Relaxed structures: Ag(001) on S-ended Ti2SC(0001) (211 MAX structure)

The metal film is strained to fit the substrate, and the learned potential PET-MAD placed it. DFT then relaxed the substrate's upper half and the film's two nearest planes, with the rest of the film rigid.

The substrate's slab alone (18 C, 18 S and 36 Ti atoms), relaxed in r2SCAN+rVV10:
72
Lattice="4.7932 -2.7673 0 4.7932 13.8367 0 0 0 29.1987" pbc="T T F"
Ti 3.195 -1.845 5.5
Ti 1.597 0.923 5.5
Ti 4.793 0.923 5.5
Ti 3.195 3.69 5.5
Ti 6.39 3.69 5.5
Ti 4.793 6.458 5.5
Ti 7.988 6.458 5.5
Ti 6.39 9.225 5.5
Ti 4.793 11.992 5.5
C 0 0 6.503
C 3.195 0 6.503
C 1.598 2.768 6.503
C 4.793 2.768 6.503
C 3.195 5.535 6.503
C 6.391 5.535 6.503
C 4.793 8.302 6.503
C 7.989 8.302 6.503
C 6.391 11.07 6.503
Ti 1.598 -0.922 7.686
Ti 4.793 -0.922 7.686
Ti 3.196 1.845 7.686
Ti 1.598 4.612 7.686
Ti 4.793 4.612 7.686
Ti 3.196 7.38 7.686
Ti 6.391 7.38 7.686
Ti 4.793 10.147 7.686
Ti 7.989 10.147 7.686
S 3.195 -1.845 9.363
S 1.598 0.922 9.363
S 4.793 0.922 9.363
S 3.195 3.69 9.363
S 6.391 3.69 9.363
S 4.793 6.457 9.363
S 3.195 9.224 9.363
S 6.391 9.224 9.363
S 4.793 11.992 9.363
Ti 1.598 -0.922 11.053
Ti 4.793 -0.922 11.053
Ti 3.195 1.845 11.053
Ti 1.598 4.612 11.053
Ti 4.793 4.612 11.053
Ti 3.195 7.38 11.053
Ti 6.391 7.38 11.053
Ti 4.793 10.147 11.053
Ti 7.989 10.147 11.053
C 0 0 12.146
C 3.195 0 12.146
C 1.597 2.767 12.146
C 4.793 2.767 12.146
C 3.195 5.535 12.146
C 6.391 5.535 12.146
C 4.793 8.302 12.146
C 7.988 8.302 12.146
C 6.391 11.069 12.146
Ti 3.194 -1.845 13.4
Ti 1.597 0.922 13.4
Ti 4.792 0.922 13.4
Ti 3.194 3.69 13.4
Ti 6.39 3.69 13.4
Ti 4.792 6.457 13.4
Ti 7.988 6.457 13.4
Ti 6.39 9.224 13.4
Ti 4.792 11.992 13.4
S 1.597 -0.922 14.904
S 4.793 -0.922 14.904
S 3.195 1.845 14.904
S 1.597 4.612 14.904
S 4.793 4.612 14.904
S 3.195 7.38 14.904
S 6.39 7.38 14.904
S 4.793 10.147 14.904
S 7.988 10.147 14.904

The strained film alone (40 Ag atoms), relaxed in r2SCAN+rVV10:
40
Lattice="4.7932 -2.7673 0 4.7932 13.8367 0 0 0 29.1987" pbc="T T F"
Ag 4.211 -1.848 17.036
Ag 1.814 -0.464 17.036
Ag 5.649 0.643 17.036
Ag 3.252 2.027 17.036
Ag 4.69 4.517 17.036
Ag 2.294 5.901 17.036
Ag 6.128 7.008 17.036
Ag 3.731 8.391 17.036
Ag 7.566 9.498 17.036
Ag 5.169 10.882 17.036
Ag 3.732 0.088 19.132
Ag 1.335 1.472 19.132
Ag 5.17 2.579 19.132
Ag 2.773 3.963 19.132
Ag 6.608 5.07 19.132
Ag 4.211 6.453 19.132
Ag 8.046 7.56 19.132
Ag 5.649 8.944 19.132
Ag 7.087 11.435 19.132
Ag 4.69 12.818 19.132
Ag 4.212 -1.849 21.275
Ag 1.815 -0.466 21.275
Ag 5.65 0.641 21.275
Ag 3.253 2.025 21.275
Ag 4.691 4.516 21.275
Ag 2.294 5.899 21.275
Ag 6.129 7.006 21.275
Ag 3.732 8.39 21.275
Ag 7.567 9.497 21.275
Ag 5.17 10.88 21.275
Ag 3.732 0.088 23.313
Ag 1.336 1.471 23.313
Ag 5.17 2.578 23.313
Ag 2.774 3.962 23.313
Ag 6.608 5.069 23.313
Ag 4.212 6.453 23.313
Ag 8.046 7.56 23.313
Ag 5.65 8.943 23.313
Ag 7.088 11.434 23.313
Ag 4.691 12.818 23.313
